Relaxed structures: R-3 MgPSe3(0001) on P-3m1 SrMg2N2(0001)

1 cell of MgPSe3(0001) on 3 of SrMg2N2(0001), with [11-20] along [1-100]; the film is strained by −2.4% and −2.4% in the plane and +1.8% along its normal. The learned potential PET-MAD placed the film on the substrate, for up to three pairs of terminations. DFT then relaxed up to 6 Å on each side of the interface, with the rest of the substrate held and the rest of the film rigid, and the same atoms of each slab alone.

The interface (24 Mg, 18 N, 6 P, 18 Se and 9 Sr atoms), relaxed in r2SCAN+rVV10:
75
Lattice="0 6.24 0 -5.404 -3.12 0 0 0 50.4" pbc="T T F"
Mg -3.603 -2.079 6.56
Mg -1.802 1.041 6.56
Mg -0.001 4.161 6.56
N -1.802 -1.041 7.145
N -3.603 2.079 7.145
N 0 2.079 7.145
Sr -5.395 -3.114 8.914
Sr -3.594 0.006 8.914
Sr -1.792 3.126 8.914
N -5.402 1.04 10.705
N -1.799 1.04 10.705
N -3.601 4.16 10.705
Mg -1.801 -1.04 11.255
Mg -3.603 2.08 11.255
Mg 0 2.08 11.255
Mg -3.603 -2.08 12.909
Mg -1.801 1.04 12.909
Mg 0 4.16 12.909
N -1.801 -1.04 13.47
N -3.603 2.08 13.47
N 0 2.08 13.47
Sr -3.603 0 15.249
Sr 0 0 15.249
Sr -1.801 3.12 15.249
N -3.603 -2.08 17.027
N -1.801 1.04 17.027
N 0 4.16 17.027
Mg -1.801 -1.04 17.588
Mg -3.603 2.08 17.588
Mg 0 2.08 17.588
Mg -3.602 -2.08 19.252
Mg -5.403 1.04 19.252
Mg -1.801 1.04 19.252
N -1.801 -1.04 19.798
N -3.603 2.08 19.798
N 0 2.08 19.798
Sr -5.403 -3.12 21.601
Sr -3.602 0 21.602
Sr -1.801 3.12 21.602
N -3.602 -2.079 23.315
N -5.403 1.041 23.315
N -1.801 1.041 23.314
Mg -1.802 -1.039 23.949
Mg -3.601 2.08 23.949
Mg 0 2.083 23.948
Se -1.847 -1.057 26.807
Se -3.549 2.068 26.812
Se -0.002 2.151 26.805
P -5.401 -3.106 27.388
Mg -3.603 0.014 28.549
Mg -1.799 3.136 28.562
P -5.402 -3.106 29.626
Se -3.593 -2.053 30.266
Se -5.395 1.041 30.267
Se -1.814 1.055 30.261
Se -5.391 -1.019 33.604
Se -1.817 -1.021 33.603
Se -3.604 2.075 33.604
P -1.803 3.131 34.232
Mg -0.001 0.012 35.324
Mg -3.603 0.011 35.358
P -1.802 3.131 36.452
Se -3.618 -2.076 37.079
Se -1.786 1.042 37.079
Se -0.001 4.187 37.079
Se -1.795 -1.02 40.399
Se -3.615 2.107 40.4
Se -0.011 2.088 40.4
P -3.609 0.017 41.032
Mg -0.006 0.018 42.141
Mg -1.808 3.138 42.126
P -3.608 0.016 43.252
Se -3.603 -2.075 43.877
Se -1.8 1.066 43.878
Se -0.018 4.176 43.878

The strained slab of R-3 MgPSe3(0001) alone (6 Mg, 6 P and 18 Se atoms), relaxed in r2SCAN+rVV10:
30
Lattice="0 6.24 0 -5.404 -3.12 0 0 0 30.24" pbc="T T F"
Se -1.808 -1.04 6.576
Se -3.591 2.089 6.575
Se -0.006 2.099 6.576
P 0 0.009 7.2
Mg -3.603 0.01 8.305
Mg -1.802 3.13 8.32
P -0.001 0.01 9.428
Se -3.598 -2.056 10.052
Se -5.396 1.038 10.052
Se -1.816 1.048 10.052
Se -5.391 -1.019 13.384
Se -1.817 -1.02 13.383
Se -3.605 2.075 13.384
P -1.804 3.132 14.011
Mg -3.604 0.012 15.138
Mg -0.001 0.012 15.103
P -1.802 3.131 16.232
Se -3.618 -2.076 16.859
Se -1.786 1.042 16.858
Se -0.001 4.187 16.859
Se -1.796 -1.02 20.179
Se -3.615 2.107 20.179
Se -0.012 2.088 20.18
P -3.609 0.018 20.811
Mg -0.007 0.018 21.92
Mg -1.808 3.138 21.906
P -3.609 0.016 23.032
Se -3.603 -2.075 23.657
Se -1.8 1.066 23.658
Se -0.018 4.176 23.658
